Relaxed structures from a DFT study of these cases:
- an O vacancy with added NH near the interface of amorphous SiO2 on amorphous InGaZnO4 (model 2)
- an O vacancy near the interface of amorphous SiO2 on amorphous InGaZnO4 (model 2)

They can include metastable forms and reference structures, such as a clean host or a free molecule. Learned potentials proposed many of the starting structures, and made any amorphous part.

A periodic cell (Ga20HIn20NO149Si35Zn20, charge +3, net moment 1 μB), relaxed in r2SCAN:
246
Lattice="11 0 0 0 11 0 0 0 26.7144" pbc="T T T"
In 8.349 5.739 0.001
In 0.029 9.07 0.086
Zn 9.023 1.211 0.209
O 6.986 1.455 0.197
O 3.554 9.075 0.179
Zn 10.758 3.545 0.549
O 7.233 3.944 0.537
O 6.715 6.895 0.757
Zn 5.857 0.13 0.879
O 6.812 9.48 0.901
Ga 2.561 10.533 1.113
O 9.76 10.633 1.079
Zn 2.682 7.576 1.225
O 9.772 7.961 1.391
Zn 2.381 2.549 1.677
O 3.957 6.231 1.683
O 4.234 0.098 1.802
O 9.581 2.455 1.795
O 1.471 9.198 1.833
O 1.069 4.096 1.947
O 9.094 5.403 2.036
O 1.614 0.867 2.204
Zn 10.722 6.603 2.31
In 8.436 9.271 2.315
Zn 10.539 0.758 2.498
In 7.902 3.464 2.553
In 5.72 6.654 2.582
O 1.49 6.848 2.952
O 3.429 3.273 3.082
In 2.828 5.244 3.148
O 6.631 2.073 3.444
Ga 4.594 10.266 3.442
O 7.449 7.663 3.473
O 6.79 5.085 3.644
Ga 1.65 8.608 3.639
O 8.966 10.876 3.571
In 0.095 3.613 3.69
O 3.57 8.751 3.71
Ga 8.517 6.032 3.78
O 6.403 10.21 3.769
Zn 4.811 2.376 4.01
O 0.099 1.63 4.213
Zn 1.912 0.855 4.314
O 9.196 4.086 4.314
O 4.458 6.21 4.408
O 10.062 6.785 4.421
O 3.872 0.603 4.511
Ga 7.34 0.715 4.488
O 0.937 10.022 4.645
O 1.517 4.649 5.066
Zn 6.914 8.666 5.136
Zn 10.06 -0.001 5.22
Ga 5.781 5.134 5.323
Ga 3.74 7.667 5.423
O 1.825 7.784 5.551
O 4.613 3.62 5.662
O 8.65 1.325 5.755
O 5.072 8.94 5.961
Ga 2.755 3.618 6.088
In 0.272 6.352 6.078
O 8.377 9.547 6.098
O 6.199 0.928 6.191
O 2.216 1.838 6.187
O 6.665 6.685 6.181
In 9.099 3.269 6.262
O 7.143 4.171 6.398
Ga 1.145 9.468 6.483
In 4.376 10.95 6.473
O 9.634 5.25 7.039
O 3.961 6.611 7.009
O 10.991 10.927 6.956
Zn 6.044 2.722 7.105
Zn 7.846 0.332 7.323
Ga 7.833 5.772 7.306
O 2.728 9.91 7.295
Ga 0.851 1.464 7.426
Zn 5.531 7.679 7.513
O 10.932 8.315 7.479
O 10.682 2.876 7.594
Ga 9.116 8.826 7.598
O 2.675 4.051 7.875
O 1.06 6.109 8.233
Ga 2.936 5.885 8.316
O 8.407 7.307 8.351
O 4.489 0.659 8.505
O 7.626 1.978 8.48
Zn 0.042 4.483 8.618
Zn 3.369 2.43 8.817
O 8.341 10.042 8.803
O 5.247 3.22 8.862
O 7.228 5.237 9.037
O 5.415 8.756 9.014
O 1.711 1.391 9.068
In 3.577 9.8 9.22
Ga 0.694 7.825 9.263
O 2.575 7.848 9.578
Ga 8.662 2.695 9.846
Ga 5.642 4.744 9.831
O 4.092 5.766 9.782
In 5.927 1.439 9.867
Ga 8.718 6.159 9.868
O 9.994 1.482 10.123
O 9.511 4.382 10.132
O 0.355 9.533 10.108
Zn 9.715 10.577 10.089
O 10.394 7.025 10.384
In 6.95 8.976 10.359
Ga 0.712 1.949 10.487
O 1.061 3.777 10.796
O 3.729 2.526 10.901
Ga 3.679 7.125 11.104
O 3.379 10.641 11.1
O 6.076 10.78 11.131
O 7.461 2.254 11.217
O 7.886 7.158 11.182
H 3.442 1.676 11.301
O 8.615 9.792 11.595
Ga 2.714 3.931 11.657
N 5.934 4.789 11.696
O 5.295 7.98 11.822
In 1.492 10.068 11.75
Zn 10.518 4.495 11.91
O 0.958 1.11 12.088
O 3.065 5.668 12.229
In 9.577 8.061 12.298
O 2.693 8.255 12.29
In 7.443 0.42 12.56
O 10.844 6.304 12.552
Zn 6.83 3.448 12.728
In 6.653 6.477 12.798
In 4.314 9.706 12.776
Zn 1.488 7.069 13.212
O 0.291 8.967 13.342
O 2.58 3.397 13.4
O 8.107 4.753 13.513
O 6.146 1.938 13.585
O 10.357 3.498 13.625
O 8.959 0.743 13.822
O 2.402 10.457 13.804
In 0.934 2.074 13.91
O 8.19 7.545 13.854
O 5.673 10.552 14.079
In 3.447 5.041 14.309
O 5.23 6.239 14.397
Si 1.105 9.832 14.517
Si 9.154 4.108 14.599
Si 5.597 1.029 14.809
O 0.135 0.067 14.95
O 2.123 6.512 15.048
Si 9.486 0.005 15.127
O 4.111 1.467 15.274
O 8.934 9.509 15.289
O 8.297 3.029 15.441
Si 8.148 8.117 15.384
O 3.986 8.236 15.611
O 1.629 2.489 15.73
O 9.834 5.07 15.732
Si 5.264 7.238 15.713
O 6.566 8.159 15.754
O 1.395 8.907 15.79
O 6.593 1.141 16.086
Si 2.488 7.758 16.077
Si 3.141 2.387 16.18
O 3.876 3.955 16.161
O 9.185 0.792 16.489
Si 7.983 1.865 16.524
O 8.844 7.267 16.536
O 5.073 6.206 16.94
Si 9.379 5.854 17.099
Si 4.645 4.731 17.447
O 2.529 7.479 17.641
O 3.135 1.93 17.704
O 5.913 3.873 17.86
O 8.207 5.069 17.878
O 7.986 2.429 18.025
O 10.535 6.17 18.175
O 0.718 0.772 18.439
Si 7.394 3.838 18.532
O 3.617 4.825 18.654
Si 1.988 1.756 18.831
Si 2.552 7.91 19.215
O 1.377 3.183 19.273
O 9.831 9.77 19.295
O 2.965 9.45 19.456
Si 10.829 0.039 19.601
Si 10.831 6.546 19.74
O 1.102 7.533 19.786
O 2.863 1.069 20.009
O 3.628 7.035 20.018
O 7.371 3.882 20.134
Si 3.779 5.445 20.159
O 9.909 1.127 20.4
O 0.107 5.145 20.523
O 9.662 7.416 20.467
Si 2.534 10.582 20.549
Si 9.267 8.981 20.645
Si 1.242 3.991 20.671
O 5.248 5.235 20.716
O 0.937 10.482 20.656
O 2.641 4.731 21.043
O 7.677 9.04 21.016
Si 6.498 4.479 21.366
Si 9.383 0.582 21.842
O 0.972 2.865 21.801
O 9.803 9.965 21.886
O 7.762 0.534 21.964
O 3.167 10.44 22.003
O 7.362 5.538 22.197
O 5.899 3.293 22.282
Si 7.222 10.008 22.264
O 5.632 9.881 22.358
O 10.039 1.508 22.993
Si 4.378 10.625 23.028
Si 0.459 2.267 23.195
O 4.827 1.139 23.356
O 9.616 4.973 23.383
O 8.885 7.403 23.409
Si 8.269 5.89 23.479
Si 5.296 2.649 23.609
O 7.803 9.701 23.766
O 1.396 1.225 24.045
O 3.954 3.399 24.201
O 0.485 3.489 24.251
O 0.929 6.036 24.291
Si 8.871 8.67 24.411
O 3.896 9.963 24.422
Si 10.777 4.907 24.474
O 6.437 2.789 24.774
O 3.203 7.382 24.844
O 7.509 5.618 24.856
O 10.273 9.26 24.908
Si 2.04 6.398 25.406
Si 4.009 8.686 25.386
O 5.589 8.327 25.47
Si 1.209 1.278 25.658
Si 3.457 3.553 25.722
O 8.188 8.122 25.824
O 2.732 4.98 25.94
O 10.216 4.934 26.028
O 10.787 1.838 26.207
O 2.38 2.374 26.279
O 1.525 10.825 26.303
Si 6.345 2.9 26.381
O 1.284 7.17 26.624
Si 6.751 8.233 26.551
O 4.745 3.194 26.702

A periodic cell (Ga20HIn20NO149Si35Zn20, charge +4), relaxed in r2SCAN:
246
Lattice="11 0 0 0 11 0 0 0 26.7144" pbc="T T T"
In 8.356 5.734 0.023
In 0.028 9.063 0.078
Zn 9.021 1.198 0.211
O 6.997 1.454 0.179
O 3.544 9.033 0.195
O 7.241 3.942 0.541
Zn 10.74 3.541 0.585
O 6.715 6.891 0.75
Zn 5.886 0.143 0.91
O 6.829 9.479 0.902
Ga 2.585 10.527 1.115
O 9.762 10.614 1.083
Zn 2.652 7.583 1.257
O 9.774 7.934 1.38
Zn 2.352 2.551 1.668
O 3.932 6.24 1.677
O 4.255 0.061 1.809
O 9.562 2.439 1.809
O 1.464 9.205 1.839
O 1.039 4.077 2.001
O 9.102 5.376 2.056
O 1.653 0.849 2.224
Zn 10.708 6.582 2.328
In 8.442 9.246 2.321
Zn 10.553 0.762 2.482
In 7.881 3.443 2.571
In 5.713 6.648 2.57
O 1.499 6.867 2.898
O 3.472 3.279 2.999
In 2.816 5.229 3.163
O 6.609 2.029 3.418
O 7.462 7.641 3.462
Ga 4.599 10.254 3.467
O 6.759 5.072 3.611
O 8.992 10.865 3.563
Ga 1.626 8.613 3.662
O 3.541 8.762 3.708
In 0.046 3.623 3.761
Ga 8.501 5.994 3.805
O 6.415 10.192 3.763
Zn 4.8 2.377 4.008
O 0.127 1.62 4.201
Zn 1.933 0.878 4.33
O 9.137 4.062 4.378
O 4.43 6.232 4.388
O 10.09 6.726 4.395
O 3.885 0.6 4.527
Ga 7.327 0.698 4.487
O 0.886 10.035 4.643
O 1.531 4.665 5.036
Zn 6.913 8.652 5.135
Zn 10.055 10.984 5.2
Ga 5.737 5.137 5.295
Ga 3.725 7.697 5.425
O 1.792 7.788 5.521
O 4.573 3.623 5.596
O 8.674 1.307 5.695
O 5.056 8.99 5.944
O 8.407 9.548 6.037
Ga 2.753 3.648 6.088
In 0.235 6.335 6.122
O 6.636 6.734 6.104
O 6.224 0.946 6.224
O 2.254 1.847 6.163
In 9.032 3.28 6.4
O 7.046 4.226 6.364
Ga 1.109 9.468 6.48
In 4.377 10.994 6.527
O 10.985 10.982 6.921
O 3.959 6.66 7
O 9.543 5.322 7.082
Zn 6.114 2.715 7.199
Ga 7.742 5.811 7.287
O 2.705 9.9 7.259
Zn 7.883 0.414 7.354
Ga 0.861 1.522 7.386
O 10.843 3.034 7.445
O 10.883 8.324 7.444
Zn 5.547 7.713 7.493
Ga 9.058 8.833 7.583
O 2.784 4.1 7.864
O 7.96 2.302 8.12
O 1.055 6.082 8.173
Ga 2.951 5.959 8.344
O 8.202 7.398 8.343
O 4.423 0.645 8.576
Zn 0.035 4.487 8.741
Zn 3.366 2.509 8.835
O 8.355 10.123 8.756
O 5.338 3.086 8.928
O 1.701 1.468 9.03
O 7.183 5.233 9.01
O 5.405 8.779 9
Ga 0.653 7.816 9.231
In 3.519 9.719 9.187
O 2.556 7.75 9.531
Ga 8.58 2.679 9.81
O 4.158 5.771 9.771
Ga 8.689 6.154 9.808
Ga 5.655 4.673 9.864
O 9.965 1.488 10.044
O 0.457 9.57 10.03
Zn 9.77 10.557 10.058
O 9.447 4.365 10.161
O 10.309 7.054 10.224
In 6.963 8.905 10.333
In 5.286 1.348 10.443
Ga 0.679 1.963 10.47
O 3.695 2.69 10.804
O 0.99 3.802 10.757
O 7.34 2.104 11.082
Ga 3.689 7.074 11.123
O 3.455 10.593 11.06
O 7.86 7.094 11.169
O 6.046 10.61 11.29
O 8.67 9.717 11.519
Ga 2.643 3.914 11.635
N 5.922 4.689 11.745
In 1.533 10.095 11.734
O 5.299 7.887 11.829
Zn 10.491 4.585 11.941
O 0.891 1.092 12.05
H 4.983 4.53 12.098
O 3.02 5.65 12.232
In 9.624 7.95 12.247
O 2.695 8.247 12.262
In 7.519 0.311 12.538
Zn 7.037 3.362 12.676
O 10.83 6.294 12.704
In 6.686 6.403 12.805
In 4.362 9.638 12.783
Zn 1.459 7.074 13.215
O 0.307 9.006 13.301
O 2.583 3.376 13.388
O 6.15 1.886 13.479
O 8.194 4.728 13.473
O 10.401 3.455 13.626
O 8.985 0.742 13.801
O 8.182 7.546 13.82
O 2.42 10.481 13.771
In 0.958 2.031 13.885
O 5.673 10.515 14.117
In 3.39 5.042 14.327
O 5.226 6.198 14.39
Si 1.124 9.84 14.484
Si 9.226 4.095 14.595
Si 5.614 1.02 14.761
O 0.153 0.073 14.942
O 2.123 6.523 15.071
Si 9.503 10.996 15.113
O 4.139 1.492 15.239
O 8.933 9.508 15.264
O 8.314 3.034 15.408
Si 8.162 8.103 15.351
O 4.006 8.23 15.583
O 1.658 2.501 15.701
O 9.879 5.042 15.749
Si 5.274 7.217 15.693
O 6.585 8.123 15.743
O 1.424 8.929 15.764
O 6.61 1.173 16.032
Si 2.508 7.778 16.072
Si 3.17 2.387 16.163
O 3.881 3.956 16.164
O 9.194 0.794 16.467
Si 7.999 1.876 16.495
O 8.883 7.257 16.495
O 5.068 6.211 16.939
Si 9.399 5.851 17.088
Si 4.649 4.736 17.445
O 2.546 7.524 17.642
O 3.128 1.909 17.683
O 5.916 3.877 17.857
O 8.212 5.081 17.866
O 7.999 2.44 17.996
O 10.542 6.171 18.179
O 0.717 0.773 18.436
Si 7.403 3.843 18.513
O 3.619 4.824 18.652
Si 1.989 1.758 18.82
Si 2.557 7.918 19.221
O 1.379 3.181 19.272
O 9.839 9.771 19.293
O 2.959 9.456 19.493
Si 10.82 0.053 19.594
Si 10.838 6.544 19.739
O 1.104 7.539 19.789
O 2.864 1.076 20.004
O 3.629 7.036 20.021
O 7.378 3.875 20.119
Si 3.783 5.445 20.155
O 9.888 1.132 20.39
O 0.114 5.146 20.529
O 9.666 7.414 20.468
Si 9.27 8.976 20.632
Si 2.533 10.599 20.567
Si 1.249 3.991 20.67
O 5.252 5.233 20.713
O 0.927 10.525 20.675
O 2.649 4.726 21.043
O 7.685 9.044 21.023
Si 6.497 4.46 21.348
Si 9.378 0.592 21.837
O 0.976 2.867 21.807
O 9.809 9.968 21.878
O 7.76 0.532 21.974
O 3.16 10.478 22.027
O 7.362 5.511 22.197
O 5.895 3.274 22.268
Si 7.213 10.008 22.267
O 5.625 9.877 22.373
O 10.041 1.505 22.99
Si 4.375 10.629 23.052
Si 0.463 2.262 23.196
O 4.848 1.129 23.403
O 9.613 4.961 23.402
O 8.877 7.394 23.399
Si 8.271 5.879 23.464
Si 5.304 2.653 23.61
O 7.808 9.694 23.764
O 1.391 1.216 24.054
O 3.958 3.4 24.201
O 0.478 3.473 24.267
O 0.924 6.024 24.304
Si 8.871 8.66 24.406
O 3.884 9.951 24.439
Si 10.778 4.893 24.492
O 6.454 2.822 24.767
O 3.211 7.361 24.846
O 7.514 5.629 24.858
O 10.28 9.243 24.895
Si 2.042 6.386 25.413
Si 4.009 8.665 25.389
O 5.593 8.332 25.475
Si 1.213 1.275 25.666
Si 3.465 3.547 25.724
O 8.192 8.11 25.818
O 10.212 4.922 26.046
O 2.73 4.97 25.953
O 10.795 1.829 26.238
O 2.385 2.37 26.286
O 1.535 10.822 26.315
Si 6.354 2.903 26.376
O 1.287 7.174 26.623
Si 6.757 8.236 26.551
O 4.755 3.187 26.698

A periodic cell (Ga20HIn20NO149Si35Zn20, charge +4), relaxed in r2SCAN:
246
Lattice="11 0 0 0 11 0 0 0 26.7144" pbc="T T T"
In 8.397 5.797 0.058
In 0.016 9.042 0.052
Zn 9.035 1.188 0.213
O 7.011 1.48 0.189
O 3.537 9.044 0.171
O 7.257 3.977 0.547
Zn 10.754 3.54 0.566
O 6.714 6.906 0.756
Zn 5.872 0.164 0.874
O 6.782 9.482 0.908
O 9.747 10.574 1.017
Ga 2.558 10.516 1.085
Zn 2.662 7.561 1.225
O 9.746 7.849 1.304
Zn 2.361 2.558 1.675
O 3.928 6.231 1.732
O 4.237 0.07 1.776
O 1.465 9.18 1.831
O 9.597 2.457 1.853
O 1.04 4.099 1.989
O 9.086 5.359 2.103
O 1.621 0.852 2.162
In 8.467 9.223 2.249
Zn 10.706 6.575 2.331
Zn 10.568 0.719 2.44
In 7.882 3.462 2.558
In 5.704 6.666 2.581
O 1.457 6.842 2.992
O 3.397 3.264 3.108
In 2.781 5.229 3.182
O 6.604 2.033 3.38
Ga 4.56 10.261 3.423
O 7.436 7.654 3.459
O 8.944 10.823 3.527
O 6.734 5.08 3.641
Ga 1.643 8.6 3.64
In 10.983 3.558 3.682
Ga 8.48 6.013 3.819
O 3.547 8.754 3.769
O 6.345 10.188 3.812
Zn 4.812 2.37 3.99
Zn 1.909 0.813 4.221
O 0.145 1.611 4.264
Ga 7.363 0.672 4.381
O 9.133 4.09 4.421
O 3.84 0.609 4.476
O 4.387 6.221 4.481
O 10.015 6.8 4.458
O 0.913 9.995 4.648
O 1.47 4.607 5.082
Zn 6.862 8.674 5.119
Zn 10.065 0.066 5.154
Ga 5.729 5.136 5.303
Ga 3.708 7.682 5.503
O 4.582 3.601 5.648
O 1.795 7.762 5.612
O 8.597 1.332 5.651
Ga 2.728 3.546 6.022
In 0.239 6.315 6.062
O 6.623 6.755 6.131
O 5.008 8.976 6.066
O 8.285 9.59 6.098
O 6.11 0.971 6.25
O 2.336 1.741 6.32
In 8.992 3.243 6.392
O 7.041 4.257 6.417
In 4.266 0.026 6.466
Ga 1.081 9.457 6.48
O 10.929 10.934 6.946
Zn 6.027 2.735 7.139
Zn 7.774 0.404 7.245
O 9.557 5.325 7.153
O 3.945 6.67 7.177
Ga 7.749 5.84 7.281
O 2.658 9.9 7.32
Ga 0.818 1.46 7.402
O 10.767 2.96 7.521
Zn 5.575 7.726 7.54
O 10.858 8.321 7.497
Ga 9.067 8.884 7.555
O 2.686 3.982 7.825
O 7.908 2.278 8.16
Ga 2.879 5.745 8.285
O 1.062 6.144 8.272
O 8.183 7.464 8.366
O 4.44 0.59 8.609
Zn 10.932 4.553 8.626
Zn 3.271 2.334 8.715
O 8.324 10.179 8.762
O 5.225 3.128 8.929
O 7.067 5.359 9.032
O 1.596 1.379 9.104
O 5.337 8.544 9.22
In 3.562 9.696 9.174
Ga 0.583 7.832 9.276
Ga 8.57 2.762 9.774
Ga 5.562 4.707 9.781
Ga 8.612 6.243 9.83
O 2.443 7.956 9.89
O 3.817 5.509 9.97
Zn 9.742 10.697 10.007
O 9.385 4.457 10.128
O 0.321 9.6 10.078
In 5.481 1.442 10.238
In 7.085 9.041 10.178
O 9.912 1.604 10.278
O 10.246 7.077 10.298
Ga 0.65 2.128 10.466
O 1.038 3.953 10.7
O 3.595 2.502 10.911
O 7.295 2.3 11.096
Ga 3.584 7.104 11.079
O 3.395 10.438 11.103
O 7.718 7.192 11.183
O 6.068 10.692 11.25
H 3.09 1.843 11.423
Ga 2.729 4.253 11.532
O 8.675 9.799 11.518
N 5.798 4.797 11.749
In 1.442 10.249 11.658
Zn 10.521 4.753 11.808
O 1.127 1.278 12.041
O 4.944 7.874 12.072
In 9.61 8.02 12.218
O 2.61 6.107 12.311
O 4.666 4.511 12.352
In 7.554 0.365 12.56
Zn 7.115 3.438 12.736
In 4.523 9.833 12.757
O 10.481 6.277 12.92
In 6.695 6.565 12.909
O 0.528 8.865 13.185
O 2.426 3.688 13.272
O 6.246 1.962 13.516
O 10.298 3.581 13.532
O 8.065 4.893 13.528
Zn 1.135 6.755 13.564
O 9.123 0.788 13.711
O 2.596 10.236 13.661
In 0.914 2.295 13.835
O 8.13 7.793 13.836
O 5.867 10.589 14.116
In 3.542 5.102 14.295
Si 1.254 9.75 14.412
O 5.331 6.289 14.485
Si 9.205 4.261 14.564
O 0.29 0.017 14.761
Si 5.759 1.087 14.809
Si 9.652 0.08 15.045
O 2.202 6.481 15.177
O 4.258 1.497 15.253
O 8.317 3.155 15.348
O 8.986 9.65 15.333
Si 8.189 8.255 15.403
O 1.754 2.476 15.614
O 9.909 5.133 15.74
O 4.046 8.257 15.684
O 1.455 8.888 15.738
Si 5.341 7.286 15.81
O 6.63 8.227 15.875
O 6.786 1.201 16.051
Si 3.24 2.399 16.142
O 3.964 3.969 16.133
Si 2.554 7.773 16.148
O 9.436 1.002 16.338
Si 8.157 1.986 16.459
O 8.963 7.353 16.463
O 5.128 6.228 17.005
Si 9.436 5.944 17.096
Si 4.71 4.729 17.453
O 3.157 1.935 17.657
O 2.543 7.55 17.709
O 5.991 3.872 17.841
O 8.226 5.187 17.851
O 8.164 2.548 17.957
O 10.586 6.238 18.179
O 0.754 0.766 18.417
Si 7.479 3.905 18.507
O 3.656 4.796 18.637
Si 2.018 1.76 18.802
O 1.395 3.179 19.25
Si 2.594 7.924 19.299
O 9.877 9.77 19.281
Si 10.861 0.05 19.592
O 3.027 9.45 19.556
Si 10.866 6.564 19.765
O 1.145 7.537 19.865
O 2.91 1.086 19.971
O 3.678 7.005 20.032
O 7.447 3.911 20.111
Si 3.808 5.412 20.149
O 9.921 1.135 20.368
O 0.12 5.137 20.505
O 9.682 7.426 20.471
Si 9.286 8.993 20.63
Si 2.567 10.63 20.581
Si 1.254 3.979 20.655
O 5.278 5.175 20.686
O 0.969 10.527 20.663
O 2.658 4.712 21.024
O 7.691 9.054 20.982
Si 6.535 4.447 21.352
Si 9.387 0.595 21.812
O 0.979 2.862 21.792
O 7.764 0.546 21.918
O 9.815 9.982 21.864
O 3.175 10.563 22.048
O 7.347 5.516 22.222
Si 7.22 10.024 22.225
O 5.945 3.245 22.256
O 5.629 9.89 22.326
O 10.033 1.518 22.968
Si 4.41 10.646 23.055
Si 0.455 2.267 23.186
O 4.924 1.124 23.443
O 9.607 4.988 23.398
O 8.839 7.417 23.389
Si 8.26 5.896 23.488
Si 5.354 2.656 23.618
O 7.804 9.728 23.73
O 1.386 1.227 24.042
O 3.994 3.396 24.189
O 0.462 3.481 24.249
O 0.926 6.022 24.288
Si 8.854 8.688 24.39
O 3.906 9.954 24.423
Si 10.772 4.902 24.488
O 6.495 2.861 24.773
O 3.196 7.372 24.819
O 7.537 5.652 24.896
O 10.284 9.227 24.859
Si 2.047 6.383 25.394
Si 4 8.669 25.375
O 5.577 8.305 25.459
Si 1.216 1.276 25.656
Si 3.482 3.544 25.709
O 8.167 8.172 25.809
O 2.75 4.97 25.927
O 10.218 4.932 26.045
O 10.802 1.838 26.235
O 2.398 2.37 26.269
O 1.525 10.811 26.277
Si 6.378 2.934 26.381
Si 6.732 8.246 26.545
O 1.29 7.152 26.615
O 4.77 3.196 26.694

A periodic cell (Ga20HIn20NO149Si35Zn20, charge +4), relaxed in r2SCAN:
246
Lattice="11 0 0 0 11 0 0 0 26.7144" pbc="T T T"
O 3.445 9.105 0.042
In 8.345 5.83 0.1
In -0.001 9.03 0.073
Zn 8.995 1.2 0.225
O 6.973 1.504 0.21
Zn 10.685 3.553 0.602
O 7.196 4.002 0.595
O 6.607 6.938 0.733
Zn 5.844 0.201 0.924
O 6.743 9.509 0.914
Ga 2.532 10.515 1.081
O 9.723 10.586 1.07
Zn 2.663 7.58 1.187
O 9.696 7.848 1.312
Zn 2.295 2.538 1.678
O 3.891 6.236 1.716
O 4.209 0.019 1.806
O 9.539 2.425 1.849
O 1.459 9.166 1.825
O 0.988 4.052 2.023
O 9.05 5.354 2.118
O 1.608 0.829 2.215
In 8.388 9.198 2.277
Zn 10.644 6.577 2.382
Zn 10.508 0.698 2.496
In 7.839 3.422 2.591
In 5.672 6.611 2.598
O 1.429 6.827 2.938
O 3.424 3.265 3
In 2.76 5.218 3.18
O 6.563 1.991 3.422
O 7.416 7.605 3.462
Ga 4.565 10.212 3.453
O 8.975 10.785 3.544
Ga 1.641 8.56 3.645
O 6.714 5.031 3.669
O 3.542 8.71 3.748
In 10.986 3.549 3.765
O 6.372 10.161 3.809
Ga 8.444 5.957 3.87
Zn 4.747 2.345 4.006
O 0.087 1.545 4.208
Zn 1.898 0.809 4.328
O 9.093 4.024 4.426
O 3.855 0.552 4.528
Ga 7.273 0.671 4.509
O 4.387 6.179 4.454
O 10.012 6.713 4.465
O 0.892 9.958 4.648
O 1.467 4.602 5.064
Zn 6.885 8.606 5.135
Zn 10.005 10.886 5.208
Ga 5.691 5.057 5.348
Ga 3.706 7.626 5.501
O 4.513 3.567 5.584
O 1.79 7.706 5.562
O 8.633 1.244 5.684
O 5.051 8.904 6.004
O 8.39 9.474 6.048
Ga 2.705 3.571 6.084
In 0.219 6.267 6.117
O 6.642 6.648 6.138
O 2.218 1.767 6.167
O 6.193 0.896 6.291
In 8.981 3.2 6.416
O 6.969 4.138 6.487
Ga 1.093 9.386 6.48
In 4.346 10.92 6.515
O 10.953 10.885 6.93
O 3.97 6.593 7.13
O 9.497 5.254 7.162
O 2.697 9.772 7.271
Zn 7.876 0.35 7.357
Ga 0.812 1.44 7.386
Zn 6.138 2.601 7.394
O 10.839 2.982 7.389
Ga 7.683 5.719 7.374
Zn 5.587 7.65 7.525
O 10.875 8.231 7.466
Ga 9.064 8.745 7.566
O 2.818 4.002 7.869
O 8.028 2.224 8.185
O 1.044 6.011 8.201
Ga 2.925 5.822 8.396
O 8.174 7.351 8.394
O 4.395 0.507 8.57
Zn 10.889 4.464 8.65
Zn 3.356 2.358 8.765
O 8.417 10.062 8.759
O 1.689 1.347 8.997
O 7.061 5.256 9.147
O 5.417 8.636 9.088
O 5.365 2.909 9.163
In 3.526 9.57 9.177
Ga 0.643 7.706 9.254
O 2.594 7.584 9.638
Ga 8.684 2.589 9.859
Ga 8.664 6.135 9.871
O 10.117 1.464 10.045
Ga 5.656 4.503 10.044
O 0.562 9.482 10.01
Zn 9.911 10.541 9.982
O 3.892 5.364 10.062
O 9.453 4.351 10.168
In 7.094 8.926 10.231
O 10.31 6.985 10.287
In 5.054 1.154 10.514
Ga 0.843 1.981 10.479
O 1.063 3.828 10.806
O 3.407 2.433 10.898
O 3.521 10.476 11.074
O 7.571 2.075 11.247
Ga 2.883 4.127 11.239
O 7.835 7.107 11.223
Ga 3.547 7.035 11.28
O 6.132 10.564 11.281
O 8.784 9.718 11.478
In 1.563 10.046 11.749
Zn 10.657 4.773 11.864
O 5.175 7.755 11.942
N 5.932 4.587 11.96
O 0.943 1.049 12.052
In 9.634 7.952 12.291
O 2.72 5.591 12.393
O 2.621 8.228 12.407
In 7.649 0.28 12.473
Zn 7.382 3.363 12.7
O 4.766 4.018 12.717
In 4.401 9.57 12.848
O 10.722 6.323 12.933
In 6.7 6.432 12.881
H 5.139 3.116 13.077
Zn 1.371 7.055 13.402
O 0.296 9.137 13.36
O 6.088 2.074 13.542
O 8.281 4.838 13.578
O 10.481 3.524 13.676
O 9.061 0.722 13.831
In 0.803 1.975 13.84
O 2.512 10.517 13.81
O 8.131 7.707 13.861
O 5.787 10.594 14.043
In 3.575 5.154 14.279
O 2.464 3.12 14.486
O 5.334 6.356 14.514
Si 1.208 9.886 14.511
Si 9.334 4.199 14.662
Si 5.719 1.056 14.772
O 0.273 0.182 15.005
Si 9.587 0.021 15.168
O 2.25 6.534 15.158
O 4.27 1.426 15.416
O 8.419 3.106 15.444
Si 8.202 8.177 15.417
O 9.095 9.523 15.396
O 4.061 8.33 15.709
Si 3.282 2.611 15.821
Si 5.36 7.357 15.824
O 1.468 8.949 15.781
O 10.031 5.059 15.852
O 6.647 8.303 15.883
O 6.761 1.183 16
O 4.119 4.041 16.125
Si 2.563 7.814 16.145
O 9.307 0.873 16.486
Si 8.1 1.937 16.517
O 8.872 7.216 16.496
O 2.28 2.216 16.985
O 5.183 6.319 17.052
Si 9.497 5.891 17.16
Si 4.786 4.812 17.471
O 2.542 7.55 17.709
O 6.042 3.956 17.907
O 8.064 2.457 18.031
O 8.376 5.08 17.989
O 10.635 6.309 18.217
O 0.449 0.856 18.276
Si 1.726 1.855 18.477
Si 7.512 3.862 18.595
O 3.664 4.798 18.6
O 1.259 3.214 19.203
O 2.888 1.094 19.321
Si 2.606 7.938 19.291
O 9.847 9.783 19.303
O 3.061 9.463 19.522
Si 10.759 0.119 19.554
Si 10.891 6.61 19.804
O 1.165 7.593 19.907
O 3.673 6.994 20.027
Si 3.8 5.398 20.124
O 7.447 3.858 20.198
Si 2.612 10.811 20.303
O 9.83 1.172 20.377
O 0.125 5.178 20.547
O 9.704 7.454 20.526
O 1.018 10.735 20.516
Si 1.219 3.979 20.635
O 5.262 5.144 20.678
Si 9.292 9.014 20.664
O 2.652 4.664 20.971
O 7.699 9.063 21.011
Si 6.495 4.42 21.392
O 3.306 0.01 21.738
Si 9.353 0.619 21.831
O 0.968 2.851 21.771
O 7.735 0.552 21.95
O 9.847 10.023 21.87
Si 7.178 10.032 22.227
O 5.881 3.218 22.284
O 7.273 5.505 22.278
O 5.584 9.913 22.257
Si 4.357 10.717 22.922
O 10.002 1.552 22.974
Si 0.436 2.282 23.177
O 9.548 4.974 23.427
O 8.806 7.412 23.421
Si 8.212 5.895 23.521
O 4.947 1.082 23.562
Si 5.322 2.642 23.664
O 7.75 9.722 23.73
O 1.347 1.233 24.048
O 3.703 9.858 24.137
O 3.944 3.365 24.208
O 0.447 3.499 24.237
O 0.872 6.032 24.292
Si 8.793 8.692 24.41
Si 10.727 4.903 24.505
O 6.465 2.907 24.805
O 3.191 7.329 24.793
O 7.493 5.67 24.937
O 10.209 9.254 24.905
Si 3.92 8.709 25.249
Si 2.015 6.38 25.379
O 5.521 8.457 25.414
Si 1.152 1.293 25.66
Si 3.432 3.538 25.724
O 8.092 8.181 25.821
O 2.696 4.963 25.926
O 10.171 4.935 26.062
O 10.737 1.864 26.225
O 2.343 2.369 26.285
O 1.445 10.839 26.31
Si 6.334 2.961 26.413
Si 6.645 8.287 26.533
O 1.273 7.174 26.592
O 4.72 3.196 26.709
